Relaxed structures from a DFT study of Al substituting for Ni at the (110) twin boundary in MnP-type NiSi

They can include metastable forms and reference structures, such as a clean host or a free molecule. Learned potentials proposed many of the starting structures, and made any amorphous part.

A periodic cell (AlNi47Si48), relaxed in r2SCAN:
96
Lattice="10.2221 0 0 0 10.034 0 0 0 11.1379" pbc="T T T"
Si 0.929 0.84 0.454
Si 6.027 0.841 0.468
Si 0.908 4.19 0.459
Si 6.016 4.194 0.459
Si 0.908 7.524 0.458
Si 6.016 7.519 0.459
Ni 2.527 2.525 1.033
Ni 7.617 2.562 1.034
Ni 2.528 9.19 1.033
Ni 7.617 9.154 1.034
Ni 2.515 5.859 1.052
Ni 7.631 5.857 1.063
Ni 5.078 2.508 1.735
Ni 10.197 2.492 1.74
Ni 5.08 5.856 1.734
Ni 10.183 5.856 1.739
Ni 5.078 9.205 1.735
Ni 10.197 9.219 1.738
Si 8.451 0.84 2.2
Si 3.47 0.841 2.303
Si 3.503 4.208 2.308
Si 8.591 4.189 2.335
Si 3.503 7.507 2.308
Si 8.591 7.525 2.335
Si 1.75 2.638 3.193
Si 1.626 5.857 3.25
Si 1.75 9.076 3.193
Si 6.761 2.522 3.255
Si 6.754 5.856 3.252
Si 6.761 9.19 3.255
Al 0.085 0.839 3.756
Ni 5.143 0.84 3.836
Ni 0.045 4.161 3.849
Ni 5.161 4.178 3.844
Ni 5.161 7.537 3.844
Ni 0.046 7.554 3.849
Ni 2.523 0.84 4.47
Ni 7.75 0.839 4.483
Ni 2.614 4.23 4.537
Ni 7.701 4.199 4.532
Ni 2.614 7.483 4.536
Ni 7.701 7.511 4.532
Si 4.186 2.505 5.1
Si 4.229 5.856 5.119
Si 9.319 5.856 5.11
Si 4.186 9.208 5.101
Si 9.286 2.589 5.214
Si 9.284 9.122 5.212
Si 6.024 0.84 6.015
Si 6.018 4.182 6.042
Si 6.017 7.532 6.043
Si 0.925 4.193 6.052
Si 0.926 7.521 6.052
Si 0.938 0.842 6.152
Ni 2.52 2.524 6.623
Ni 2.527 5.857 6.63
Ni 7.626 5.857 6.628
Ni 2.519 9.193 6.623
Ni 7.601 2.506 6.651
Ni 7.6 9.209 6.651
Ni 5.071 2.506 7.303
Ni 5.074 5.856 7.31
Ni 10.183 5.855 7.31
Ni 5.071 9.207 7.303
Ni 10.178 2.53 7.354
Ni 10.178 9.183 7.352
Si 3.47 0.841 7.889
Si 8.572 0.84 7.919
Si 3.473 4.187 7.897
Si 8.576 4.191 7.902
Si 3.474 7.529 7.896
Si 8.576 7.523 7.902
Si 1.654 2.515 8.834
Si 6.743 2.51 8.841
Si 1.643 5.856 8.821
Si 6.757 5.856 8.819
Si 1.653 9.198 8.832
Si 6.743 9.202 8.841
Ni 0.042 0.841 9.419
Ni 5.151 0.841 9.411
Ni 0.041 4.195 9.411
Ni 5.153 4.191 9.405
Ni 0.041 7.521 9.41
Ni 5.154 7.522 9.405
Ni 2.608 0.838 10.088
Ni 7.708 0.839 10.105
Ni 2.6 4.189 10.09
Ni 7.705 4.19 10.09
Ni 2.6 7.525 10.089
Ni 7.705 7.521 10.09
Si 4.211 2.518 10.669
Si 9.316 2.522 10.674
Si 4.193 5.857 10.673
Si 9.31 5.857 10.678
Si 4.211 9.195 10.669
Si 9.316 9.19 10.674

A periodic cell (AlNi71Si72), relaxed in r2SCAN with the first 24 atoms held:
144
Lattice="5.5689 6.1081 0 -5.5689 6.1081 0 0 0 25.0817" pbc="T T T"
Ni -0.311 5.533 0.007
Ni -0.311 11.641 0.007
Si -0.963 3.313 0.412
Si -0.963 9.421 0.412
Si -1.763 7.01 0.972
Si 3.806 7.011 0.972
Ni 0.387 1.621 1.335
Ni -2.457 4.832 1.305
Ni 3.112 4.832 1.305
Ni 0.387 7.729 1.335
Si -4.619 5.471 1.932
Si 0.95 5.47 1.932
Si -1.834 2.417 23.15
Si -1.834 8.524 23.15
Ni -2.398 4.675 23.747
Ni 3.171 4.675 23.747
Ni 0.327 1.778 23.777
Ni 0.327 7.886 23.777
Si 1.022 3.957 24.109
Si 1.022 10.065 24.109
Si -3.747 6.367 24.67
Si 1.822 6.367 24.67
Ni -3.096 8.587 25.075
Ni 2.473 8.587 25.075
Si 1.888 3.086 2.234
Si 1.887 9.195 2.231
Ni -0.346 3.769 2.729
Ni -0.35 9.88 2.726
Ni -3.114 6.909 2.863
Ni 2.455 6.911 2.859
Si -0.907 1.544 3.264
Si -0.906 7.656 3.263
Si -1.839 5.187 3.622
Si 3.722 5.186 3.625
Ni -2.432 2.964 4.185
Ni -5.222 5.942 4.162
Ni 0.352 5.947 4.156
Ni -2.438 9.072 4.187
Si 0.952 3.698 4.639
Si 0.958 9.794 4.623
Si -3.713 7.372 5.082
Si 1.859 7.375 5.083
Ni -0.336 2.002 5.513
Ni -0.335 8.107 5.515
Ni -3.112 5.121 5.554
Ni 2.45 5.127 5.567
Si -0.917 5.844 6.062
Si 4.644 5.856 6.068
Si -1.842 3.408 6.437
Si -1.864 9.51 6.425
Ni 0.351 4.131 6.937
Ni 0.357 10.25 6.893
Ni -2.436 7.245 6.987
Ni 3.134 7.247 6.996
Si 0.924 1.861 7.428
Si 0.929 7.991 7.435
Si -3.709 5.545 7.851
Si 1.845 5.562 7.885
Ni 2.425 3.3 8.347
Ni -0.327 6.297 8.323
Ni 2.452 9.405 8.332
Ni 5.243 6.26 8.363
Si -0.992 10.149 8.732
Si -0.92 4.061 8.864
Si 3.695 7.685 9.248
Si -1.848 7.73 9.255
Ni 0.337 2.343 9.649
Ni 0.316 8.52 9.691
Ni -2.366 5.513 9.753
Ni 3.152 5.451 9.831
Si -4.532 6.219 10.236
Si 0.898 6.159 10.282
Si 1.975 9.872 10.54
Si 1.832 3.755 10.6
Ni -0.327 4.401 11.21
Ni -3.136 7.641 11.224
Ni 2.372 7.644 11.174
Al -0.377 10.58 11.242
Si -0.997 2.215 11.536
Si -0.979 8.203 11.605
Si -1.852 5.868 12.153
Si 3.583 6.049 12.239
Ni 0.257 0.553 12.531
Ni -2.49 3.653 12.534
Ni 3.134 3.688 12.495
Ni 0.315 6.642 12.571
Si 0.98 2.776 12.964
Si 0.988 8.838 13.053
Si -3.838 5.192 13.524
Si 1.73 5.14 13.571
Ni -0.407 4.456 13.884
Ni -3.138 7.348 13.862
Ni 2.44 7.33 13.893
Ni -0.398 10.563 13.866
Si -0.97 6.725 14.491
Si 4.615 6.712 14.505
Si -1.904 2.995 14.786
Si -1.904 9.105 14.772
Ni 0.337 2.31 15.283
Ni 0.345 8.413 15.314
Ni -2.475 5.276 15.41
Ni 3.104 5.274 15.436
Si 0.883 4.535 15.838
Si 0.894 10.648 15.826
Si -3.728 7.012 16.193
Si 1.839 7.003 16.221
Ni 2.433 3.13 16.747
Ni -0.36 6.262 16.72
Ni 5.213 6.26 16.723
Ni 2.433 9.243 16.755
Si -0.949 2.415 17.205
Si -0.953 8.524 17.211
Si -1.875 4.848 17.641
Si 3.697 4.843 17.652
Ni 0.329 4.122 18.087
Ni -2.46 7.112 18.138
Ni 3.113 7.111 18.145
Ni 0.331 10.229 18.085
Si -4.657 6.396 18.627
Si 0.908 6.394 18.634
Si 1.854 2.729 19.016
Si 1.853 8.836 19.019
Ni -0.344 2.014 19.508
Ni -0.345 8.123 19.511
Ni -3.133 5.001 19.555
Ni 2.435 5.001 19.56
Si -0.933 4.275 19.999
Si -0.931 10.382 20
Si -1.851 6.704 20.437
Si 3.72 6.704 20.439
Ni -2.445 2.855 20.923
Ni -5.23 5.985 20.89
Ni 0.337 5.985 20.893
Ni -2.445 8.963 20.923
Si 0.927 2.105 21.45
Si 0.928 8.213 21.453
Si -3.69 4.581 21.812
Si 1.879 4.581 21.814
Ni -0.33 3.841 22.222
Ni -0.33 9.95 22.222
Ni -3.134 6.812 22.355
Ni 2.436 6.811 22.356
Si -0.896 6.135 22.848
Si 4.673 6.135 22.848

A periodic cell (AlNi71Si72), relaxed in r2SCAN with the first 24 atoms held:
144
Lattice="5.5689 6.1081 0 -5.5689 6.1081 0 0 0 25.0817" pbc="T T T"
Ni -0.311 5.533 0.007
Ni -0.311 11.641 0.007
Si -0.963 3.313 0.412
Si -0.963 9.421 0.412
Si -1.763 7.01 0.972
Si 3.806 7.011 0.972
Ni 0.387 1.621 1.335
Ni -2.457 4.832 1.305
Ni 3.112 4.832 1.305
Ni 0.387 7.729 1.335
Si -4.619 5.471 1.932
Si 0.95 5.47 1.932
Si -1.834 2.417 23.15
Si -1.834 8.524 23.15
Ni -2.398 4.675 23.747
Ni 3.171 4.675 23.747
Ni 0.327 1.778 23.777
Ni 0.327 7.886 23.777
Si 1.022 3.957 24.109
Si 1.022 10.065 24.109
Si -3.747 6.367 24.67
Si 1.822 6.367 24.67
Ni -3.096 8.587 25.075
Ni 2.473 8.587 25.075
Si 1.891 3.083 2.237
Si 1.89 9.193 2.234
Ni -0.344 3.763 2.731
Ni -0.344 9.871 2.732
Ni -3.113 6.905 2.859
Ni 2.458 6.904 2.857
Si -0.902 1.539 3.268
Si -0.907 7.648 3.267
Si -1.845 5.176 3.626
Si 3.724 5.175 3.623
Ni -2.434 2.951 4.188
Ni -5.218 5.931 4.157
Ni 0.35 5.932 4.154
Ni -2.437 9.06 4.196
Si 0.948 3.679 4.645
Si 0.955 9.787 4.643
Si -3.709 7.356 5.08
Si 1.861 7.356 5.075
Ni -0.332 1.985 5.525
Ni -0.334 8.094 5.517
Ni -3.113 5.105 5.566
Ni 2.452 5.102 5.562
Si 4.644 5.816 6.049
Si -0.913 5.815 6.06
Si -1.854 3.385 6.445
Si -1.858 9.492 6.46
Ni 0.346 10.218 6.936
Ni 0.348 4.101 6.955
Ni -2.426 7.222 6.982
Ni 3.134 7.22 6.986
Si 0.945 1.853 7.436
Si 0.945 7.957 7.415
Si -3.717 5.534 7.87
Si 1.869 5.507 7.863
Ni -0.315 6.227 8.319
Ni 5.217 6.257 8.295
Ni 2.466 3.245 8.396
Ni 2.452 9.392 8.351
Si -0.955 4.029 8.887
Si -0.911 10.136 8.888
Si -1.77 7.667 9.219
Si 3.694 7.676 9.242
Ni 0.402 8.412 9.617
Ni 0.335 2.298 9.663
Ni 3.156 5.45 9.769
Ni -2.468 5.471 9.815
Si -4.784 6.022 10.236
Si 0.901 6.137 10.295
Si 1.8 3.825 10.572
Si 1.854 9.83 10.62
Ni -0.336 4.346 11.204
Ni 2.424 7.569 11.191
Al -3.272 7.552 11.315
Ni -0.344 10.449 11.253
Si -0.904 8.279 11.517
Si -0.997 2.164 11.555
Si 3.715 5.844 12.125
Si -1.728 5.788 12.237
Ni 0.279 0.556 12.546
Ni 3.038 3.561 12.501
Ni -2.475 3.612 12.553
Ni 0.352 6.695 12.569
Si 0.966 8.92 12.999
Si 0.876 2.816 13.098
Si -3.829 5.196 13.518
Si 1.786 5.2 13.543
Ni -3.134 7.377 13.827
Ni -0.401 4.516 13.912
Ni 2.465 7.387 13.867
Ni -0.413 10.606 13.91
Si 4.619 6.746 14.496
Si -0.961 6.765 14.495
Si -1.894 3.021 14.807
Si -1.913 9.137 14.776
Ni 0.336 2.355 15.345
Ni 0.33 8.462 15.293
Ni -2.466 5.318 15.414
Ni 3.108 5.321 15.437
Si 0.912 4.59 15.848
Si 0.895 10.691 15.826
Si -3.725 7.038 16.212
Si 1.84 7.055 16.194
Ni -0.359 6.298 16.721
Ni 5.215 6.295 16.729
Ni 2.434 3.157 16.754
Ni 2.423 9.276 16.754
Si -0.97 2.447 17.231
Si -0.954 8.556 17.211
Si -1.875 4.879 17.644
Si 3.701 4.871 17.651
Ni 0.329 4.141 18.088
Ni -2.454 7.138 18.15
Ni 3.107 7.131 18.143
Ni 0.332 10.255 18.088
Si -4.653 6.417 18.634
Si 0.911 6.414 18.628
Si 1.851 2.749 19.022
Si 1.85 8.857 19.019
Ni -0.346 2.03 19.515
Ni -0.345 8.138 19.511
Ni -3.133 5.02 19.561
Ni 2.435 5.019 19.561
Si -0.936 4.289 20
Si -0.934 10.397 20
Si -1.847 6.718 20.442
Si 3.721 6.716 20.441
Ni -2.446 2.866 20.924
Ni -5.23 5.995 20.892
Ni 0.338 5.995 20.89
Ni -2.444 8.976 20.924
Si 0.929 2.113 21.455
Si 0.929 8.221 21.452
Si -3.693 4.588 21.814
Si 1.876 4.589 21.814
Ni -0.332 3.847 22.222
Ni -0.332 9.955 22.223
Ni -3.135 6.816 22.356
Ni 2.434 6.816 22.355
Si -0.897 6.137 22.848
Si 4.672 6.138 22.849

A periodic cell (AlNi71Si72), relaxed in r2SCAN with the first 24 atoms held:
144
Lattice="5.5689 6.1081 0 -5.5689 6.1081 0 0 0 25.0817" pbc="T T T"
Ni -0.311 5.533 0.007
Ni -0.311 11.641 0.007
Si -0.963 3.313 0.412
Si -0.963 9.421 0.412
Si -1.763 7.01 0.972
Si 3.806 7.011 0.972
Ni 0.387 1.621 1.335
Ni -2.457 4.832 1.305
Ni 3.112 4.832 1.305
Ni 0.387 7.729 1.335
Si -4.619 5.471 1.932
Si 0.95 5.47 1.932
Si -1.834 2.417 23.15
Si -1.834 8.524 23.15
Ni -2.398 4.675 23.747
Ni 3.171 4.675 23.747
Ni 0.327 1.778 23.777
Ni 0.327 7.886 23.777
Si 1.022 3.957 24.109
Si 1.022 10.065 24.109
Si -3.747 6.367 24.67
Si 1.822 6.367 24.67
Ni -3.096 8.587 25.075
Ni 2.473 8.587 25.075
Si 1.887 3.084 2.232
Si 1.888 9.192 2.23
Ni -0.351 3.764 2.724
Ni -0.35 9.874 2.724
Ni -3.116 6.904 2.86
Ni 2.454 6.906 2.86
Si -0.906 1.539 3.269
Si -0.91 7.647 3.264
Si -1.851 5.174 3.626
Si 3.717 5.175 3.621
Ni -2.44 2.95 4.186
Ni -5.229 5.93 4.163
Ni 0.341 5.93 4.154
Ni -2.444 9.06 4.186
Si 0.937 3.669 4.636
Si 0.951 9.778 4.623
Si -3.713 7.355 5.082
Si 1.854 7.353 5.086
Ni -0.345 1.975 5.53
Ni -0.344 8.089 5.511
Ni -3.123 5.099 5.566
Ni 2.436 5.098 5.552
Si -0.927 5.818 6.06
Si 4.631 5.828 6.068
Si -1.884 3.364 6.442
Si -1.868 9.49 6.44
Ni 0.315 4.074 6.933
Ni 0.354 10.226 6.889
Ni -2.441 7.22 6.991
Ni 3.107 7.198 7.017
Si 0.944 1.832 7.437
Si 0.902 7.946 7.436
Si 1.78 5.504 7.821
Si -3.727 5.531 7.873
Ni -0.369 6.219 8.329
Ni 2.407 9.386 8.348
Ni 2.48 3.276 8.388
Ni 5.217 6.226 8.361
Si -0.821 10.001 8.803
Si -0.945 4.015 8.885
Si 3.722 7.772 9.211
Si -1.883 7.634 9.279
Ni 0.323 2.253 9.65
Ni 0.359 8.329 9.696
Ni -2.459 5.402 9.807
Al 3.261 5.417 9.933
Si -4.672 6.079 10.318
Si 0.81 6.058 10.322
Si 1.835 9.782 10.627
Si 1.731 3.637 10.671
Ni -0.402 4.313 11.231
Ni -3.167 7.532 11.216
Ni 2.456 7.463 11.167
Ni -0.331 10.457 11.266
Si -1 2.124 11.581
Si -1.013 8.266 11.578
Si -1.832 5.844 12.15
Si 3.799 5.88 12.382
Ni -2.485 3.596 12.549
Ni 3.093 3.638 12.541
Ni 0.351 0.573 12.586
Ni 0.313 6.68 12.561
Si 0.964 2.778 13.004
Si 0.962 8.893 12.985
Si -3.788 5.185 13.547
Si 1.733 5.19 13.541
Ni -0.395 4.477 13.894
Ni -3.092 7.372 13.868
Ni 2.47 7.367 13.86
Ni -0.379 10.595 13.905
Si -0.939 6.735 14.493
Si 4.648 6.762 14.538
Si -1.89 3.019 14.8
Si -1.882 9.124 14.791
Ni 0.361 2.354 15.315
Ni 0.356 8.448 15.297
Ni -2.445 5.308 15.431
Ni 3.119 5.31 15.417
Si 0.908 4.576 15.838
Si 0.917 10.678 15.843
Si -3.703 7.043 16.2
Si 1.859 7.04 16.204
Ni -0.34 6.293 16.727
Ni 5.233 6.288 16.733
Ni 2.448 3.162 16.753
Ni 2.446 9.264 16.761
Si -0.939 2.442 17.222
Si -0.938 8.552 17.211
Si 3.712 4.872 17.647
Si -1.855 4.872 17.653
Ni 0.346 4.144 18.092
Ni -2.439 7.133 18.144
Ni 3.127 7.132 18.149
Ni 0.345 10.251 18.092
Si -4.637 6.417 18.634
Si 0.928 6.415 18.632
Si 1.865 2.745 19.018
Si 1.863 8.854 19.022
Ni -0.332 2.03 19.516
Ni -0.333 8.137 19.51
Ni -3.121 5.017 19.563
Ni 2.447 5.017 19.56
Si -0.923 4.287 20.002
Si -0.924 10.395 20.001
Si -1.838 6.717 20.441
Si 3.731 6.717 20.442
Ni -2.437 2.866 20.925
Ni -5.222 5.995 20.892
Ni 0.347 5.995 20.892
Ni -2.436 8.974 20.923
Si 0.938 2.114 21.455
Si 0.935 8.221 21.454
Si -3.689 4.586 21.815
Si 1.882 4.586 21.814
Ni -0.327 3.845 22.223
Ni -0.328 9.954 22.223
Ni -3.13 6.814 22.354
Ni 2.439 6.814 22.355
Si -0.893 6.136 22.848
Si 4.675 6.136 22.848

A periodic cell (AlNi71Si72), relaxed in r2SCAN with the first 24 atoms held:
144
Lattice="5.5689 6.1081 0 -5.5689 6.1081 0 0 0 25.0817" pbc="T T T"
Ni -0.311 5.533 0.007
Ni -0.311 11.641 0.007
Si -0.963 3.313 0.412
Si -0.963 9.421 0.412
Si -1.763 7.01 0.972
Si 3.806 7.011 0.972
Ni 0.387 1.621 1.335
Ni -2.457 4.832 1.305
Ni 3.112 4.832 1.305
Ni 0.387 7.729 1.335
Si -4.619 5.471 1.932
Si 0.95 5.47 1.932
Si -1.834 2.417 23.15
Si -1.834 8.524 23.15
Ni -2.398 4.675 23.747
Ni 3.171 4.675 23.747
Ni 0.327 1.778 23.777
Ni 0.327 7.886 23.777
Si 1.022 3.957 24.109
Si 1.022 10.065 24.109
Si -3.747 6.367 24.67
Si 1.822 6.367 24.67
Ni -3.096 8.587 25.075
Ni 2.473 8.587 25.075
Si 1.891 3.084 2.238
Si 1.886 9.193 2.236
Ni -0.345 3.763 2.734
Ni -0.349 9.874 2.733
Ni -3.11 6.904 2.853
Ni 2.452 6.905 2.861
Si -0.912 1.534 3.259
Si -0.903 7.65 3.27
Si -1.848 5.172 3.629
Si 3.715 5.175 3.637
Ni -2.445 2.946 4.191
Ni -5.23 5.923 4.158
Ni 0.347 5.929 4.159
Ni -2.437 9.061 4.198
Si 0.941 9.778 4.649
Si 0.947 3.683 4.651
Si -3.698 7.34 5.052
Si 1.858 7.348 5.092
Ni -0.355 1.982 5.494
Ni -0.341 8.08 5.531
Ni -3.121 5.094 5.565
Ni 2.45 5.095 5.585
Si -0.918 5.795 6.065
Si 4.652 5.818 6.085
Si -1.882 3.361 6.453
Si -1.855 9.487 6.472
Ni 0.341 10.21 6.95
Ni 0.329 4.071 6.972
Ni -2.427 7.204 6.99
Ni 3.123 7.203 7.013
Si 0.975 1.814 7.303
Si 0.911 7.931 7.445
Si -3.703 5.498 7.885
Si 1.841 5.494 7.885
Ni -0.353 6.215 8.338
Ni 2.436 3.224 8.404
Ni 5.276 6.274 8.381
Ni 2.409 9.348 8.378
Si -1.012 4.023 8.857
Si -0.917 10.103 8.889
Si -1.882 7.611 9.27
Si 3.599 7.618 9.303
Al 0.442 2.169 9.698
Ni 0.305 8.345 9.679
Ni -2.449 5.382 9.843
Ni 3.155 5.41 9.784
Si 0.861 6.045 10.3
Si -4.65 5.914 10.369
Si 1.828 9.735 10.633
Si 1.942 3.782 10.722
Ni -0.304 4.255 11.237
Ni -3.184 7.513 11.202
Ni 2.323 7.497 11.237
Ni -0.353 10.369 11.275
Si -1.038 8.208 11.588
Si -1.146 2.101 11.674
Si 3.731 5.793 12.137
Si -1.814 5.819 12.155
Ni 0.3 0.57 12.543
Ni -2.497 3.634 12.569
Ni 3.11 3.595 12.617
Ni 0.295 6.656 12.576
Si 0.943 2.798 12.938
Si 0.931 8.897 12.981
Si -3.815 5.22 13.543
Si 1.759 5.201 13.552
Ni 2.473 7.39 13.844
Ni -0.389 4.494 13.903
Ni -3.116 7.392 13.856
Ni -0.389 10.606 13.91
Si -0.952 6.75 14.494
Si 4.631 6.751 14.484
Si -1.89 3.032 14.802
Si -1.883 9.127 14.823
Ni 0.345 2.356 15.29
Ni 0.347 8.457 15.299
Ni -2.457 5.326 15.426
Ni 3.119 5.327 15.42
Si 0.907 4.58 15.84
Si 0.908 10.688 15.837
Si -3.72 7.058 16.193
Si 1.856 7.053 16.189
Ni -0.344 6.299 16.724
Ni 5.224 6.301 16.72
Ni 2.439 3.17 16.761
Ni 2.44 9.276 16.756
Si -0.941 2.449 17.208
Si -0.943 8.555 17.216
Si -1.857 4.877 17.646
Si 3.712 4.88 17.646
Ni 0.342 4.149 18.092
Ni -2.448 7.135 18.139
Ni 3.122 7.136 18.135
Ni 0.342 10.257 18.09
Si -4.645 6.42 18.626
Si 0.926 6.42 18.629
Si 1.86 2.748 19.02
Si 1.861 8.856 19.018
Ni -0.337 2.031 19.508
Ni -0.337 8.138 19.509
Ni -3.126 5.02 19.557
Ni 2.444 5.021 19.558
Si -0.928 4.29 20
Si -0.927 10.398 20
Si -1.842 6.719 20.438
Si 3.727 6.721 20.436
Ni -2.439 2.869 20.923
Ni -5.225 5.998 20.889
Ni 0.344 5.998 20.891
Ni -2.439 8.977 20.923
Si 0.933 2.115 21.451
Si 0.934 8.223 21.451
Si -3.691 4.589 21.813
Si 1.879 4.588 21.813
Ni -0.329 3.847 22.222
Ni -0.329 9.955 22.223
Ni -3.132 6.816 22.353
Ni 2.437 6.816 22.352
Si -0.896 6.137 22.848
Si 4.674 6.137 22.846

A periodic cell (AlNi71Si72), relaxed in r2SCAN with the first 24 atoms held:
144
Lattice="5.5689 6.1081 0 -5.5689 6.1081 0 0 0 25.0817" pbc="T T T"
Ni -0.311 5.533 0.007
Ni -0.311 11.641 0.007
Si -0.963 3.313 0.412
Si -0.963 9.421 0.412
Si -1.763 7.01 0.972
Si 3.806 7.011 0.972
Ni 0.387 1.621 1.335
Ni -2.457 4.832 1.305
Ni 3.112 4.832 1.305
Ni 0.387 7.729 1.335
Si -4.619 5.471 1.932
Si 0.95 5.47 1.932
Si -1.834 2.417 23.15
Si -1.834 8.524 23.15
Ni -2.398 4.675 23.747
Ni 3.171 4.675 23.747
Ni 0.327 1.778 23.777
Ni 0.327 7.886 23.777
Si 1.022 3.957 24.109
Si 1.022 10.065 24.109
Si -3.747 6.367 24.67
Si 1.822 6.367 24.67
Ni -3.096 8.587 25.075
Ni 2.473 8.587 25.075
Si 1.888 3.083 2.234
Si 1.888 9.191 2.234
Ni -0.348 3.761 2.727
Ni -0.345 9.868 2.733
Ni -3.114 6.899 2.855
Ni 2.456 6.898 2.853
Si -0.906 1.532 3.263
Si -0.906 7.639 3.263
Si -1.855 5.165 3.631
Si 3.715 5.165 3.632
Ni -2.441 2.942 4.186
Ni -5.227 5.915 4.155
Ni 0.344 5.916 4.154
Ni -2.443 9.047 4.186
Si 0.942 3.664 4.644
Si 0.941 9.775 4.654
Si -3.719 7.338 5.068
Si 1.861 7.336 5.064
Ni -0.347 1.964 5.511
Ni -0.344 8.073 5.507
Ni -3.124 5.08 5.58
Ni 2.449 5.079 5.576
Si -0.923 5.793 6.056
Si 4.654 5.79 6.068
Si -1.859 3.361 6.45
Si -1.86 9.468 6.445
Ni 0.336 4.079 6.946
Ni -2.449 7.194 6.968
Ni 3.133 7.194 6.976
Ni 0.328 10.179 6.978
Si 0.918 1.803 7.409
Si 0.953 7.908 7.376
Si -3.726 5.502 7.889
Si 1.858 5.494 7.893
Ni 2.422 3.238 8.335
Ni -0.331 6.207 8.306
Ni 5.22 6.209 8.338
Ni 2.444 9.355 8.353
Si -0.948 4 8.887
Si -0.966 10.122 8.912
Si -1.879 7.627 9.189
Si 3.659 7.604 9.235
Ni 0.376 8.4 9.528
Ni 0.292 2.232 9.607
Ni -2.437 5.414 9.802
Ni 3.103 5.379 9.868
Si -4.666 6.105 10.324
Si 0.873 6.111 10.301
Si 1.71 3.68 10.519
Si 1.792 9.845 10.602
Ni -0.364 4.379 11.247
Ni -3.109 7.619 11.165
Ni 2.364 7.605 11.156
Ni -0.368 10.469 11.3
Si -0.847 8.177 11.353
Si -1.054 2.211 11.505
Si -1.84 5.918 12.147
Si 3.736 6.021 12.137
Ni -2.503 3.698 12.533
Ni 0.306 0.651 12.553
Al 3.222 3.563 12.559
Ni 0.313 6.721 12.572
Si 0.811 2.861 12.992
Si 0.919 8.997 12.973
Si -3.794 5.306 13.565
Si 1.764 5.306 13.565
Ni -0.4 4.587 13.93
Ni -3.117 7.536 13.866
Ni 2.446 7.485 13.855
Ni -0.372 10.677 13.958
Si -0.963 6.828 14.485
Si 4.605 6.822 14.49
Si -1.898 3.109 14.792
Si -1.838 9.198 14.948
Ni 0.337 2.418 15.316
Ni 0.36 8.514 15.31
Ni 3.121 5.369 15.44
Ni -2.445 5.403 15.451
Si 0.923 4.633 15.853
Si 0.937 10.756 15.855
Si -3.729 7.113 16.216
Si 1.859 7.1 16.205
Ni -0.34 6.347 16.726
Ni 5.218 6.351 16.73
Ni 2.432 3.215 16.81
Ni 2.444 9.324 16.765
Si -0.951 2.495 17.222
Si -0.927 8.587 17.252
Si -1.851 4.922 17.658
Si 3.72 4.928 17.664
Ni 0.342 4.185 18.104
Ni 0.346 10.297 18.102
Ni -2.45 7.175 18.159
Ni 3.123 7.182 18.156
Si -4.648 6.454 18.637
Si 0.928 6.455 18.633
Si 1.847 2.776 19.046
Si 1.857 8.894 19.028
Ni -0.342 2.06 19.523
Ni -0.336 8.167 19.528
Ni 2.441 5.049 19.564
Ni -3.128 5.052 19.566
Si -0.934 4.315 20.006
Si -0.932 10.422 20.008
Si -1.839 6.741 20.449
Si 3.729 6.739 20.448
Ni -2.438 2.887 20.927
Ni -5.226 6.015 20.897
Ni 0.344 6.015 20.893
Ni -2.438 8.995 20.933
Si 0.934 2.129 21.461
Si 0.938 8.238 21.46
Si -3.695 4.6 21.817
Si 1.872 4.601 21.817
Ni -0.333 3.857 22.226
Ni -0.332 9.965 22.228
Ni -3.136 6.823 22.358
Ni 2.434 6.823 22.356
Si -0.898 6.141 22.849
Si 4.669 6.143 22.851
